Relaxed structures from a DFT study of the intrinsic stacking fault on (111) in a random zinc-blende Cd0.5Hg0.5Te alloy

They can include metastable forms and reference structures, such as a clean host or a free molecule. Learned potentials proposed many of the starting structures, and made any amorphous part.

The alloy (36 Cd, 36 Hg and 72 Te atoms), relaxed in r2SCAN:
144
Lattice="13.9266 -8.0405 0 0 16.0811 0 -2.3211 1.3401 22.7629" pbc="T T T"
Hg 9.288 -5.361 0.491
Hg 6.959 -1.337 0.492
Cd 11.603 -1.341 0.486
Cd 0.002 2.682 0.483
Hg 4.642 2.681 0.487
Cd 9.286 2.682 0.484
Hg 2.319 6.701 0.488
Hg 6.962 6.699 0.489
Cd 11.607 6.7 0.485
Cd 0.002 10.723 0.483
Cd 4.645 10.723 0.488
Hg 2.316 14.741 0.489
Te 9.286 -5.357 3.34
Te 6.959 -1.337 3.342
Te 11.607 -1.336 3.331
Te 0.008 2.677 3.33
Te 4.642 2.688 3.34
Te 9.284 2.687 3.331
Te 2.321 6.701 3.343
Te 6.96 6.702 3.34
Te 11.611 6.698 3.331
Te -0.008 10.716 3.33
Te 4.641 10.719 3.333
Te 2.317 14.74 3.342
Hg 6.962 -4.018 4.29
Hg 11.61 -4.019 4.286
Cd -0.006 0.003 4.283
Hg 4.638 0.002 4.292
Hg 9.281 0.002 4.288
Cd 2.319 4.021 4.283
Cd 6.968 4.02 4.28
Cd 11.604 4.02 4.28
Cd -0.001 8.041 4.281
Cd 4.643 8.045 4.283
Hg 9.286 8.044 4.287
Hg 2.319 12.058 4.289
Te 6.961 -4.018 7.133
Te 11.606 -4.014 7.132
Te 0.01 -0.004 7.122
Te 4.637 0.002 7.135
Te 9.28 -0.003 7.131
Te 2.323 4.02 7.125
Te 6.96 4.028 7.12
Te 11.612 4.023 7.119
Te 0.006 8.036 7.121
Te 4.639 8.037 7.123
Te 9.289 8.046 7.129
Te 2.315 12.056 7.134
Hg 11.613 -6.699 8.076
Cd 9.282 -2.683 8.073
Cd 2.318 1.345 8.077
Hg 6.962 1.347 8.076
Hg 11.604 1.34 8.07
Cd 0.004 5.361 8.069
Cd 4.642 5.362 8.073
Hg 9.289 5.363 8.07
Cd 2.322 9.376 8.071
Hg 6.964 9.381 8.079
Cd -0.001 13.402 8.075
Hg 4.637 13.4 8.083
Te 11.616 -6.707 10.923
Te 9.281 -2.685 10.913
Te 2.325 1.338 10.917
Te 6.965 1.347 10.923
Te 11.602 1.338 10.915
Te 0 5.349 10.909
Te 4.652 5.355 10.912
Te 9.289 5.358 10.921
Te 2.32 9.377 10.912
Te 6.965 9.375 10.923
Te 0.004 13.406 10.913
Te 4.641 13.399 10.928
Cd 2.322 -1.341 11.866
Hg 6.964 -1.338 11.87
Hg 11.603 -1.346 11.858
Cd 0.007 2.677 11.867
Cd 4.641 2.68 11.864
Cd 9.287 2.679 11.863
Hg 2.321 6.695 11.86
Cd 6.967 6.697 11.862
Cd 11.607 6.695 11.862
Hg -0.001 10.717 11.861
Hg 4.64 10.714 11.87
Hg 9.288 10.716 11.867
Te 9.288 -5.358 14.712
Te 6.964 -1.337 14.713
Te 11.612 -1.343 14.705
Te 0 2.678 14.707
Te 4.64 2.688 14.704
Te 9.284 2.686 14.704
Te 2.314 6.697 14.706
Te 6.962 6.693 14.702
Te 11.61 6.698 14.702
Te -0.008 10.721 14.708
Te 4.643 10.72 14.713
Te 2.315 14.743 14.705
Cd 0.001 8.044 15.649
Hg 6.964 -4.019 15.659
Cd 11.61 -4.02 15.65
Hg 4.641 0.001 15.656
Hg 9.289 0 15.656
Cd 2.318 4.018 15.652
Cd 6.963 4.015 15.653
Cd 11.602 4.024 15.652
Hg 4.64 8.038 15.654
Hg 9.281 8.039 15.653
Hg 2.32 12.059 15.656
Cd -0.003 16.081 15.655
Te 6.965 -4.019 18.509
Te 11.602 -4.014 18.489
Te 4.643 -0.005 18.5
Te 9.292 -0.003 18.503
Te 2.325 4.023 18.491
Te 6.954 4.019 18.491
Te 11.602 4.015 18.491
Te 4.642 8.04 18.505
Te 9.277 8.042 18.496
Te 0.001 8.054 18.489
Te 2.329 12.058 18.502
Te -0.003 16.079 18.494
Hg 11.604 -6.7 19.442
Hg 2.318 1.339 19.447
Hg 6.964 1.338 19.45
Cd 11.608 1.342 19.449
Hg 0.002 5.366 19.441
Cd 4.639 5.361 19.448
Hg 9.279 5.358 19.444
Cd 2.322 9.377 19.448
Cd 6.96 9.382 19.447
Hg -0.002 13.398 19.447
Cd 4.645 -2.68 19.452
Cd 9.285 -2.681 19.451
Te 11.6 -6.695 22.297
Te 9.292 -2.675 22.296
Te 2.316 1.34 22.298
Te 6.966 1.344 22.304
Te 11.599 1.345 22.294
Te -0.002 5.362 22.294
Te 4.647 5.357 22.293
Te 9.286 5.361 22.3
Te 2.32 9.386 22.295
Te 6.968 9.378 22.294
Te 0.001 13.396 22.301
Te 4.641 13.4 22.298

The alloy (36 Cd, 36 Hg and 72 Te atoms), relaxed in r2SCAN:
144
Lattice="13.9266 -8.0405 0 0 16.0811 0 0 -2.6802 22.763" pbc="T T T"
Hg 9.28 -5.361 0.491
Cd 13.921 -5.358 0.482
Cd 2.322 -1.336 0.483
Hg 6.96 -1.336 0.491
Cd 11.608 -1.339 0.485
Hg 4.639 2.684 0.488
Hg 9.285 2.682 0.49
Cd 2.32 6.705 0.483
Cd 6.965 6.703 0.489
Hg 11.613 6.701 0.49
Cd 0.001 10.721 0.483
Hg 4.637 10.718 0.49
Te 9.281 -5.358 3.34
Te 2.329 -1.344 3.33
Te 6.964 -1.333 3.343
Te 11.605 -1.334 3.331
Te 0.002 2.683 3.329
Te 4.643 2.68 3.344
Te 9.282 2.68 3.343
Te 2.313 6.695 3.329
Te 6.963 6.698 3.334
Te 11.608 6.703 3.341
Te 0.005 10.717 3.33
Te 4.638 10.718 3.34
Hg 6.959 -4.02 4.289
Hg 11.603 -4.02 4.287
Hg 0.004 0 4.286
Cd 4.64 0.001 4.284
Cd 9.289 -0.002 4.282
Cd 13.925 -0.001 4.279
Cd 2.32 4.02 4.282
Cd 6.964 4.024 4.284
Hg 11.608 4.023 4.289
Hg 4.64 8.037 4.288
Hg 9.283 8.043 4.29
Cd 2.315 12.062 4.282
Te 6.959 -4.02 7.133
Te 11.602 -4.025 7.13
Te 0.001 0.006 7.132
Te 4.645 -0.001 7.125
Te 9.282 0.006 7.121
Te 2.327 4.015 7.121
Te 6.96 4.016 7.124
Te 11.611 4.025 7.131
Te 0.007 8.042 7.119
Te 4.636 8.034 7.133
Te 9.283 8.042 7.133
Te 2.331 12.056 7.121
Cd 11.603 -6.704 8.073
Cd 4.64 -2.677 8.077
Hg 9.283 -2.675 8.075
Hg 13.924 -2.681 8.07
Cd 2.326 1.34 8.069
Cd 6.963 1.341 8.074
Hg 11.61 1.342 8.071
Cd 4.644 5.356 8.071
Hg 9.285 5.361 8.08
Cd 2.32 9.381 8.074
Hg 6.958 9.379 8.082
Hg 0.009 13.402 8.077
Te 11.6 -6.702 10.913
Te 4.645 -2.68 10.916
Te 9.285 -2.671 10.922
Te 13.921 -2.68 10.915
Te 2.32 1.332 10.909
Te 6.972 1.338 10.912
Te 11.608 1.341 10.921
Te 4.64 5.359 10.911
Te 9.285 5.357 10.924
Te 2.323 9.389 10.913
Te 6.96 9.382 10.927
Te 0.009 13.398 10.923
Hg 9.284 -5.356 11.87
Hg 13.923 -5.364 11.858
Cd 2.327 -1.34 11.866
Cd 6.96 -1.338 11.864
Cd 11.606 -1.339 11.863
Hg 4.64 2.678 11.859
Cd 9.287 2.679 11.864
Hg 2.318 6.699 11.86
Hg 6.959 6.697 11.87
Hg 11.608 6.698 11.868
Cd 0 10.718 11.862
Cd 4.641 10.722 11.865
Te 9.288 -5.361 14.712
Te 2.323 -1.344 14.706
Te 6.963 -1.336 14.704
Te 11.606 -1.337 14.704
Te 0.009 2.675 14.705
Te 4.638 2.673 14.706
Te 9.286 2.67 14.704
Te 2.315 6.697 14.707
Te 6.966 6.697 14.714
Te 11.612 6.7 14.713
Te 0.006 10.715 14.702
Te 4.638 10.719 14.704
Cd 2.324 4.021 15.647
Hg 6.963 -4.023 15.655
Hg 11.612 -4.023 15.656
Cd 0.007 -0.002 15.651
Cd 4.641 -0.005 15.652
Cd 9.286 -0.008 15.655
Cd 13.925 0 15.651
Hg 6.963 4.015 15.654
Hg 11.605 4.017 15.657
Hg 4.642 8.035 15.656
Hg 9.287 8.039 15.66
Cd 2.32 12.059 15.651
Te 13.922 -8.032 18.49
Te 6.964 -4.025 18.499
Te 11.613 -4.022 18.502
Te 4.645 0.006 18.492
Te 9.275 0 18.493
Te 13.924 -0.005 18.49
Te 2.322 4.035 18.488
Te 6.964 4.02 18.505
Te 11.6 4.023 18.5
Te 4.648 8.038 18.504
Te 9.285 8.041 18.511
Te 2.319 12.061 18.489
Hg 4.64 -2.679 19.442
Hg 9.285 -2.682 19.449
Hg 2.322 1.347 19.441
Hg 11.6 1.338 19.444
Cd 4.643 5.36 19.449
Hg 2.319 9.379 19.443
Hg -0.001 13.404 19.444
Cd 11.604 -6.7 19.451
Cd 6.961 1.339 19.451
Cd 0.002 5.363 19.451
Cd 9.282 5.362 19.45
Cd 6.963 9.381 19.45
Te 11.606 -6.695 22.297
Te 4.639 -2.676 22.296
Te 9.287 -2.681 22.301
Te 2.314 1.346 22.295
Te 6.963 1.346 22.297
Te 11.609 1.339 22.297
Te -0.001 5.362 22.295
Te 4.643 5.353 22.296
Te 9.283 5.357 22.298
Te 2.315 9.387 22.297
Te 6.958 9.383 22.298
Te 0.006 13.407 22.298

The alloy (36 Cd, 36 Hg and 72 Te atoms), relaxed in r2SCAN:
144
Lattice="13.9266 -8.0405 0 0 16.0811 0 2.3211 1.3401 22.7632" pbc="T T T"
Hg 13.933 -5.358 0.488
Hg 6.956 -1.341 0.493
Hg 11.602 -1.34 0.491
Cd 4.644 2.682 0.484
Hg 9.285 2.681 0.488
Cd 13.928 2.681 0.482
Cd 2.315 6.702 0.483
Hg 6.961 6.701 0.49
Hg 11.605 6.701 0.49
Cd 4.641 10.722 0.483
Cd 9.284 10.723 0.49
Cd 2.319 14.742 0.482
Te 13.929 -5.357 3.339
Te 6.959 -1.341 3.343
Te 11.603 -1.337 3.341
Te 4.649 2.677 3.33
Te 9.285 2.688 3.341
Te 13.926 2.687 3.329
Te 2.323 6.704 3.329
Te 6.964 6.702 3.343
Te 11.603 6.701 3.342
Te 4.634 10.716 3.33
Te 9.284 10.719 3.334
Te 2.326 14.738 3.33
Hg 11.605 -4.017 4.29
Cd 4.636 0.003 4.283
Hg 9.281 0.002 4.291
Hg 13.924 0.002 4.287
Hg 2.324 4.021 4.287
Cd 6.961 4.021 4.282
Cd 11.611 4.019 4.281
Cd 4.641 8.041 4.281
Cd 9.285 8.045 4.283
Hg 13.929 8.045 4.288
Cd 2.319 12.061 4.28
Hg 6.961 12.057 4.288
Te 11.604 -4.018 7.133
Te 4.652 -0.004 7.121
Te 9.28 0.002 7.134
Te 13.923 -0.004 7.13
Te 2.322 4.027 7.132
Te 6.966 4.02 7.124
Te 11.604 4.027 7.121
Te 4.648 8.036 7.12
Te 9.282 8.037 7.124
Te 13.932 8.046 7.13
Te 2.328 12.063 7.119
Te 6.958 12.055 7.134
Hg 9.28 -2.681 8.083
Cd 13.924 -2.682 8.073
Hg 2.329 1.342 8.077
Cd 6.961 1.345 8.076
Hg 11.604 1.346 8.076
Cd 4.647 5.361 8.069
Cd 9.285 5.362 8.073
Hg 13.931 5.363 8.071
Hg 2.319 9.38 8.07
Cd 6.965 9.376 8.071
Hg 11.607 9.382 8.08
Cd 4.641 13.402 8.074
Te 9.28 -2.682 10.927
Te 13.92 -2.685 10.913
Te 2.328 1.334 10.923
Te 6.964 1.338 10.916
Te 11.605 1.346 10.923
Te 4.639 5.349 10.909
Te 9.291 5.355 10.912
Te 13.927 5.358 10.922
Te 2.313 9.378 10.915
Te 6.959 9.377 10.911
Te 11.605 9.375 10.924
Te 4.642 13.406 10.913
Hg 13.928 -5.365 11.869
Cd 6.961 -1.341 11.864
Hg 11.603 -1.338 11.87
Cd 4.646 2.677 11.866
Cd 9.28 2.679 11.864
Cd 13.926 2.679 11.864
Hg 2.315 6.694 11.859
Hg 6.96 6.695 11.859
Cd 11.606 6.697 11.863
Hg 4.638 10.717 11.86
Hg 9.279 10.714 11.869
Cd 2.32 14.735 11.862
Te 13.935 -5.357 14.713
Te 6.961 -1.339 14.703
Te 11.611 -1.337 14.713
Te 4.646 2.679 14.706
Te 9.287 2.687 14.703
Te 13.93 2.686 14.705
Te 2.331 6.698 14.706
Te 6.961 6.696 14.705
Te 11.608 6.693 14.703
Te 4.638 10.72 14.707
Te 9.29 10.72 14.713
Te 2.328 14.739 14.703
Cd 4.647 8.043 15.648
Hg 11.61 -4.019 15.659
Cd 4.643 0 15.651
Hg 9.286 0 15.655
Hg 13.935 0 15.659
Cd 2.33 4.021 15.654
Cd 6.964 4.017 15.65
Cd 11.609 4.015 15.655
Hg 9.286 8.038 15.653
Hg 13.927 8.041 15.656
Cd 2.322 12.065 15.652
Hg 6.965 12.058 15.653
Te 11.608 -4.02 18.509
Te 4.64 -0.002 18.49
Te 9.284 -0.006 18.499
Te 13.934 -0.002 18.506
Te 2.319 4.028 18.494
Te 6.968 4.024 18.489
Te 11.596 4.018 18.492
Te 9.284 8.04 18.505
Te 13.92 8.043 18.499
Te 4.642 8.054 18.488
Te 2.319 12.056 18.491
Te 6.97 12.058 18.5
Hg 2.321 1.342 19.444
Hg 6.961 1.339 19.443
Hg 4.645 5.366 19.443
Cd 9.284 5.361 19.448
Hg 13.921 5.358 19.444
Cd 6.964 9.379 19.446
Cd 11.602 9.38 19.449
Hg 4.64 13.399 19.444
Cd 9.285 -2.68 19.452
Cd 13.928 -2.68 19.453
Hg 11.605 1.337 19.451
Cd 2.322 9.383 19.452
Te 9.284 -2.686 22.298
Te 13.924 -2.684 22.299
Te 2.322 1.34 22.297
Te 6.956 1.346 22.297
Te 11.599 1.339 22.302
Te 4.649 5.366 22.297
Te 9.281 5.361 22.293
Te 13.929 5.359 22.297
Te 2.322 9.385 22.296
Te 6.955 9.385 22.293
Te 11.604 9.385 22.297
Te 4.641 13.403 22.3

The alloy (36 Cd, 36 Hg and 72 Te atoms), relaxed in r2SCAN:
144
Lattice="13.9266 -8.0405 0 0 16.0811 0 0 -2.6802 22.7626" pbc="T T T"
Hg 11.61 -6.7 0.476
Hg 4.639 -2.679 0.473
Hg 9.285 -2.676 0.477
Cd 2.322 1.343 0.472
Hg 6.959 1.344 0.474
Cd 11.609 1.342 0.476
Cd 0 5.366 0.478
Hg 4.638 5.363 0.47
Hg 9.283 5.364 0.475
Cd 13.922 5.364 0.473
Cd 2.321 9.378 0.476
Cd 6.962 9.383 0.482
Te 11.605 -6.699 3.327
Te 4.635 -2.673 3.327
Te 9.283 -2.677 3.329
Te 2.328 1.346 3.319
Te 6.965 1.34 3.331
Te 11.607 1.332 3.322
Te 0.007 5.364 3.323
Te 4.643 5.356 3.325
Te 9.283 5.36 3.327
Te 2.316 9.386 3.321
Te 6.96 9.385 3.327
Te 0.003 13.401 3.321
Hg 6.959 -4.015 4.283
Hg 11.605 -4.019 4.28
Hg 0.001 0.002 4.279
Cd 4.642 0.004 4.276
Cd 9.287 0.002 4.275
Cd 2.319 4.022 4.277
Cd 6.966 4.021 4.274
Hg 11.606 4.019 4.28
Cd 0.002 8.04 4.274
Hg 4.642 8.039 4.279
Hg 9.281 8.041 4.28
Cd 2.32 12.063 4.276
Te 6.96 -4.019 7.133
Te 11.602 -4.024 7.131
Te 0 0.005 7.131
Te 4.645 0 7.124
Te 9.283 0.006 7.122
Te 2.324 4.017 7.122
Te 6.961 4.018 7.122
Te 11.61 4.025 7.13
Te 0.005 8.041 7.121
Te 4.637 8.036 7.132
Te 9.283 8.042 7.132
Te 2.33 12.056 7.121
Cd 11.603 -6.704 8.074
Cd 4.64 -2.676 8.075
Hg 9.283 -2.675 8.079
Hg 13.922 -2.681 8.077
Cd 2.325 1.34 8.067
Cd 6.964 1.342 8.072
Hg 11.61 1.343 8.075
Cd 4.644 5.357 8.069
Hg 9.286 5.362 8.083
Cd 2.319 9.38 8.074
Hg 6.959 9.379 8.084
Hg 0.007 13.401 8.079
Te 11.6 -6.705 10.914
Te 4.645 -2.682 10.915
Te 9.285 -2.673 10.924
Te 13.921 -2.683 10.92
Te 2.32 1.329 10.908
Te 6.971 1.336 10.911
Te 11.608 1.339 10.924
Te 4.64 5.357 10.91
Te 9.284 5.355 10.925
Te 2.323 9.386 10.913
Te 6.96 9.38 10.927
Te 0.009 13.395 10.924
Hg 9.284 -5.358 11.87
Hg 13.923 -5.367 11.86
Cd 2.327 -1.343 11.866
Cd 6.959 -1.339 11.863
Cd 11.606 -1.341 11.866
Hg 4.64 2.676 11.859
Cd 9.285 2.677 11.864
Hg 2.319 6.698 11.862
Hg 6.959 6.695 11.87
Hg 11.608 6.696 11.869
Cd 0.001 10.715 11.864
Cd 4.641 10.721 11.865
Te 9.288 -5.357 14.713
Te 2.323 -1.341 14.706
Te 6.963 -1.332 14.703
Te 11.607 -1.334 14.706
Te 0.009 2.678 14.707
Te 4.637 2.677 14.706
Te 9.285 2.674 14.704
Te 2.316 6.701 14.709
Te 6.966 6.701 14.713
Te 11.611 6.703 14.714
Te 0.006 10.719 14.704
Te 4.638 10.723 14.704
Cd 2.325 4.024 15.649
Hg 6.964 -4.019 15.655
Hg 11.612 -4.02 15.658
Cd 0.007 0 15.652
Cd 4.641 -0.002 15.65
Cd 9.285 -0.005 15.655
Cd 13.925 0.004 15.653
Hg 6.963 4.019 15.654
Hg 11.604 4.02 15.657
Hg 4.643 8.039 15.657
Hg 9.286 8.042 15.66
Cd 2.32 12.062 15.652
Te 13.921 -8.039 18.491
Te 6.964 -4.026 18.498
Te 11.613 -4.026 18.505
Te 4.644 0.002 18.49
Te 9.275 -0.002 18.492
Te 13.923 -0.008 18.491
Te 2.323 4.03 18.49
Te 6.963 4.019 18.506
Te 11.599 4.019 18.501
Te 4.649 8.036 18.504
Te 9.285 8.039 18.511
Te 2.32 12.055 18.491
Cd 11.605 -6.704 19.447
Hg 4.64 -2.683 19.44
Hg 9.285 -2.684 19.446
Hg 2.32 1.343 19.438
Cd 6.96 1.338 19.441
Hg 11.6 1.335 19.444
Cd 0.002 5.36 19.447
Cd 4.642 5.356 19.446
Cd 9.283 5.359 19.446
Hg 2.319 9.375 19.442
Cd 6.964 9.382 19.448
Hg 0 13.397 19.441
Te 11.612 -6.695 22.285
Te 4.638 -2.677 22.285
Te 9.287 -2.673 22.291
Te 2.313 1.339 22.285
Te 6.961 1.344 22.28
Te 11.609 1.338 22.291
Te 0 5.362 22.286
Te 4.642 5.37 22.286
Te 9.28 5.368 22.287
Te 2.312 9.377 22.288
Te 6.963 9.379 22.288
Te 0.007 13.399 22.288

The alloy (36 Cd, 36 Hg and 72 Te atoms), relaxed in r2SCAN:
144
Lattice="13.9266 -8.0405 0 0 16.0811 0 2.3211 1.3401 22.7626" pbc="T T T"
Hg 9.283 -2.677 0.478
Cd 13.926 -2.675 0.475
Cd 2.32 1.344 0.473
Hg 6.958 1.343 0.472
Cd 11.607 1.34 0.477
Hg 4.639 5.364 0.469
Hg 9.282 5.364 0.474
Cd 13.922 5.363 0.473
Cd 2.32 9.378 0.477
Cd 6.962 9.383 0.48
Hg 11.609 9.38 0.476
Hg 4.638 13.4 0.474
Te 9.281 -2.679 3.33
Te 13.927 -2.681 3.322
Te 2.323 1.339 3.321
Te 6.955 1.344 3.326
Te 11.603 1.342 3.323
Te 4.65 5.366 3.324
Te 9.286 5.36 3.33
Te 13.926 5.354 3.321
Te 2.329 9.384 3.322
Te 6.965 9.375 3.323
Te 11.602 9.379 3.328
Te 4.637 13.405 3.329
Hg 11.603 -4.02 4.281
Cd 4.639 0.002 4.277
Hg 9.278 0.001 4.283
Hg 13.929 0.002 4.277
Hg 2.325 4.023 4.278
Cd 6.966 4.02 4.273
Cd 11.608 4.019 4.274
Cd 4.642 8.043 4.277
Cd 9.284 8.04 4.277
Hg 13.926 8.041 4.282
Cd 2.318 12.06 4.274
Hg 6.962 12.061 4.282
Te 11.604 -4.018 7.132
Te 4.652 -0.004 7.123
Te 9.282 0.002 7.133
Te 13.923 -0.003 7.128
Te 2.322 4.025 7.131
Te 6.967 4.021 7.122
Te 11.605 4.027 7.121
Te 4.645 8.037 7.122
Te 9.283 8.039 7.124
Te 13.932 8.046 7.131
Te 2.327 12.062 7.121
Te 6.959 12.057 7.135
Hg 9.282 -2.68 8.086
Cd 13.924 -2.682 8.072
Hg 2.329 1.342 8.08
Cd 6.962 1.345 8.075
Hg 11.606 1.346 8.077
Cd 4.646 5.36 8.067
Cd 9.286 5.362 8.072
Hg 13.931 5.364 8.075
Hg 2.316 9.38 8.076
Cd 6.965 9.377 8.07
Hg 11.608 9.383 8.084
Cd 4.641 13.401 8.075
Te 9.282 -2.68 10.928
Te 13.922 -2.684 10.912
Te 2.331 1.335 10.925
Te 6.967 1.34 10.915
Te 11.607 1.348 10.923
Te 4.641 5.35 10.908
Te 9.293 5.357 10.911
Te 13.93 5.36 10.924
Te 2.316 9.379 10.919
Te 6.961 9.378 10.911
Te 11.607 9.376 10.925
Te 4.645 13.407 10.914
Hg 13.93 -5.363 11.869
Cd 6.963 -1.339 11.865
Hg 11.606 -1.337 11.87
Cd 4.649 2.678 11.866
Cd 9.282 2.681 11.863
Cd 13.928 2.68 11.865
Hg 2.318 6.694 11.86
Hg 6.961 6.696 11.859
Cd 11.607 6.698 11.863
Hg 4.64 10.718 11.862
Hg 9.28 10.715 11.869
Cd 2.322 14.736 11.864
Te 13.931 -5.36 14.714
Te 6.957 -1.34 14.704
Te 11.608 -1.339 14.713
Te 4.643 2.677 14.706
Te 9.282 2.686 14.703
Te 13.926 2.683 14.706
Te 2.328 6.695 14.707
Te 6.956 6.694 14.706
Te 11.604 6.691 14.703
Te 4.635 10.718 14.709
Te 9.285 10.719 14.713
Te 2.325 14.736 14.704
Hg 11.606 -4.021 15.659
Cd 4.64 -0.001 15.653
Hg 9.283 -0.001 15.655
Hg 13.932 -0.003 15.659
Cd 2.327 4.018 15.654
Cd 6.961 4.016 15.652
Cd 11.605 4.013 15.654
Cd 4.644 8.041 15.65
Hg 9.282 8.036 15.652
Hg 13.924 8.038 15.656
Cd 2.318 12.062 15.653
Hg 6.962 12.057 15.655
Te 11.608 -4.018 18.51
Te 4.642 -0.002 18.491
Te 9.287 -0.002 18.498
Te 13.936 -0.002 18.506
Te 2.319 4.025 18.493
Te 6.968 4.025 18.492
Te 11.598 4.02 18.492
Te 9.286 8.043 18.504
Te 13.922 8.042 18.499
Te 4.645 8.053 18.491
Te 2.319 12.055 18.492
Te 6.972 12.06 18.502
Cd 9.286 -2.676 19.448
Cd 13.928 -2.681 19.448
Hg 2.322 1.339 19.442
Hg 6.962 1.339 19.441
Hg 11.608 1.339 19.449
Hg 4.644 5.365 19.442
Cd 9.284 5.362 19.44
Hg 13.922 5.358 19.443
Cd 6.965 9.38 19.443
Cd 11.605 9.382 19.443
Hg 4.641 13.398 19.442
Cd 2.325 9.383 19.45
Te 9.283 -2.683 22.287
Te 13.932 -2.676 22.286
Te 2.327 1.338 22.289
Te 6.957 1.341 22.285
Te 11.607 1.346 22.293
Te 4.636 5.36 22.289
Te 9.283 5.365 22.279
Te 13.929 5.358 22.29
Te 2.32 9.382 22.289
Te 6.963 9.392 22.282
Te 11.6 9.387 22.284
Te 4.632 13.397 22.288

The alloy (36 Cd, 36 Hg and 72 Te atoms), relaxed in r2SCAN:
144
Lattice="13.9266 -8.0405 0 0 16.0811 0 -2.3211 1.3401 22.7628" pbc="T T T"
Hg 11.612 -6.701 0.475
Hg 9.287 -2.677 0.477
Cd 2.323 1.343 0.471
Hg 6.96 1.343 0.474
Cd 11.609 1.34 0.477
Cd 0.001 5.365 0.475
Hg 4.639 5.363 0.472
Hg 9.285 5.363 0.473
Cd 2.321 9.378 0.475
Cd 6.966 9.382 0.482
Cd -0.002 13.402 0.472
Hg 4.639 13.4 0.476
Te 11.608 -6.702 3.328
Te 4.64 -2.676 3.329
Te 9.286 -2.681 3.328
Te 2.312 1.348 3.318
Te 6.961 1.342 3.328
Te 11.612 1.342 3.324
Te 0.008 5.366 3.321
Te 4.643 5.362 3.329
Te 9.286 5.354 3.327
Te 2.322 9.375 3.321
Te 6.961 9.379 3.325
Te -0.006 13.406 3.32
Hg 6.962 -4.018 4.281
Hg 11.609 -4.021 4.279
Cd 0.001 0 4.276
Hg 4.635 0.005 4.281
Hg 9.283 0 4.28
Cd 2.323 4.023 4.275
Cd 6.964 4.021 4.271
Cd 11.607 4.017 4.274
Cd 0.001 8.042 4.277
Cd 4.644 8.043 4.276
Hg 9.284 8.038 4.281
Hg 2.32 12.063 4.278
Te 6.96 -4.018 7.132
Te 11.604 -4.015 7.132
Te 0.008 -0.003 7.122
Te 4.638 0.002 7.132
Te 9.279 -0.003 7.132
Te 2.323 4.021 7.122
Te 6.961 4.027 7.12
Te 11.609 4.022 7.121
Te 0.002 8.038 7.122
Te 4.639 8.038 7.123
Te 9.287 8.047 7.131
Te 2.314 12.057 7.131
Hg 11.612 -6.699 8.081
Cd 9.28 -2.683 8.074
Cd 2.318 1.345 8.075
Hg 6.961 1.347 8.079
Hg 11.6 1.34 8.077
Cd 0.003 5.361 8.067
Cd 4.642 5.363 8.071
Hg 9.287 5.364 8.076
Cd 2.321 9.378 8.069
Hg 6.963 9.383 8.083
Cd -0.003 13.402 8.074
Hg 4.637 13.401 8.085
Te 11.614 -6.705 10.926
Te 9.278 -2.684 10.914
Te 2.323 1.34 10.915
Te 6.962 1.348 10.924
Te 11.599 1.339 10.92
Te -0.002 5.35 10.907
Te 4.65 5.357 10.91
Te 9.286 5.36 10.924
Te 2.318 9.379 10.91
Te 6.963 9.376 10.925
Te 0.001 13.407 10.913
Te 4.638 13.401 10.928
Cd 2.319 -1.339 11.865
Hg 6.962 -1.337 11.871
Hg 11.602 -1.346 11.86
Cd 0.006 2.679 11.866
Cd 4.637 2.681 11.864
Cd 9.284 2.68 11.866
Hg 2.319 6.697 11.858
Cd 6.963 6.698 11.864
Cd 11.606 6.695 11.864
Hg -0.002 10.718 11.862
Hg 4.637 10.716 11.87
Hg 9.286 10.717 11.869
Te 9.292 -5.36 14.714
Te 6.968 -1.34 14.713
Te 11.616 -1.345 14.707
Te 0.004 2.676 14.706
Te 4.643 2.685 14.703
Te 9.287 2.684 14.706
Te 2.318 6.694 14.705
Te 6.965 6.691 14.704
Te 11.613 6.696 14.704
Te -0.003 10.719 14.709
Te 4.647 10.719 14.713
Te 2.319 14.741 14.704
Cd 0.005 8.042 15.649
Hg 6.967 -4.021 15.66
Cd 11.614 -4.022 15.652
Cd 0.001 -0.002 15.653
Hg 4.644 -0.001 15.656
Hg 9.292 -0.003 15.658
Cd 2.322 4.016 15.651
Cd 6.965 4.013 15.655
Cd 11.605 4.021 15.652
Hg 4.643 8.037 15.654
Hg 9.285 8.037 15.656
Hg 2.323 12.057 15.657
Te 6.962 -4.019 18.511
Te 11.6 -4.016 18.491
Te 4.642 -0.002 18.5
Te 9.29 -0.002 18.505
Te 2.322 4.024 18.491
Te 6.952 4.021 18.493
Te 11.601 4.014 18.491
Te 4.641 8.043 18.505
Te 9.276 8.041 18.499
Te 0 8.053 18.49
Te 2.327 12.06 18.504
Te -0.002 16.078 18.491
Cd 4.641 -2.676 19.449
Cd 9.283 -2.681 19.446
Hg 2.317 1.339 19.443
Hg 6.963 1.339 19.449
Cd 11.607 1.342 19.447
Hg -0.001 5.365 19.438
Cd 4.637 5.363 19.442
Hg 9.278 5.357 19.442
Cd 2.32 9.379 19.445
Cd 6.961 9.382 19.446
Hg 11.604 9.379 19.439
Hg -0.004 13.397 19.444
Te 11.615 -6.704 22.285
Te 9.293 -2.677 22.285
Te 2.318 1.341 22.288
Te 6.968 1.346 22.293
Te 11.606 1.341 22.285
Te -0.005 5.36 22.285
Te 4.64 5.365 22.281
Te 9.289 5.357 22.288
Te 2.323 9.391 22.285
Te 6.961 9.387 22.287
Te -0.008 13.396 22.29
Te 4.643 13.398 22.289
